Relaxed crystal structures

YAgO2 (P63/mmc), relaxed in HSE06:
{"group": "P6_3/mmc", "cell": {"a": 3.506, "c": 12.4}, "sites": [["Ag", "2c", "1/3", "2/3", 0.25], ["Y", "2a", 0, 0, 0], ["O", "4f", "1/3", "2/3", 0.0838]]}

LaAuO2 (P63/mmc), relaxed in HSE06:
{"group": "P6_3/mmc", "cell": {"a": 3.87, "c": 11.924}, "sites": [["La", "2a", 0, 0, 0], ["Au", "2c", "1/3", "2/3", 0.25], ["O", "4f", "1/3", "2/3", 0.0822]]}

YAgS2 (R3m), relaxed in HSE06:
{"group": "R3m", "cell": {"a": 3.976, "c": 20.905}, "sites": [["Ag", "3a", 0, 0, 0], ["Y", "3a", 0, 0, 0.1495], ["S", "3a", 0, 0, 0.4051], ["S", "3a", 0, 0, 0.8825]]}

SmAgO2 (R-3m), relaxed in HSE06:
{"group": "R-3m", "cell": {"a": 3.636, "c": 18.627}, "sites": [["Ag", "3a", 0, 0, 0], ["Sm", "3b", 0, 0, 0.5], ["O", "6c", 0, 0, 0.1102]]}

ErAgTe2 (P-421m), relaxed in HSE06:
{"group": "P-42_1m", "cell": {"a": 7.103, "c": 4.636}, "sites": [["Ag", "2a", 0, 0, 0], ["Er", "2c", 0, 0.5, 0.2028], ["Te", "4e", 0.2012, 0.7012, 0.7153]]}

ErAgTe2 (P3m1), relaxed in HSE06:
{"group": "P3m1", "cell": {"a": 4.438, "c": 7.402}, "sites": [["Er", "1a", 0, 0, 0], ["Ag", "1b", "1/3", "2/3", 0.4117], ["Te", "1b", "1/3", "2/3", 0.7836], ["Te", "1c", "2/3", "1/3", 0.2409]]}

SmCuO2 (R-3m), relaxed in HSE06:
{"group": "R-3m", "cell": {"a": 3.658, "c": 17.109}, "sites": [["Sm", "3a", 0, 0, 0], ["Cu", "3b", 0, 0, 0.5], ["O", "6c", 0, 0, 0.394]]}

YAuO2 (P63/mmc), relaxed in HSE06:
{"group": "P6_3/mmc", "cell": {"a": 3.557, "c": 12.023}, "sites": [["Y", "2a", 0, 0, 0], ["Au", "2c", "1/3", "2/3", 0.25], ["O", "4f", "1/3", "2/3", 0.0824]]}

YCuO2 (R-3m), relaxed in HSE06:
{"group": "R-3m", "cell": {"a": 3.526, "c": 17.079}, "sites": [["Y", "3a", 0, 0, 0], ["Cu", "3b", 0, 0, 0.5], ["O", "6c", 0, 0, 0.3935]]}

AgScO2 (P63/mmc), relaxed in HSE06:
{"group": "P6_3/mmc", "cell": {"a": 3.217, "c": 12.362}, "sites": [["Ag", "2c", "1/3", "2/3", 0.25], ["Sc", "2a", 0, 0, 0], ["O", "4f", "1/3", "2/3", 0.0822]]}
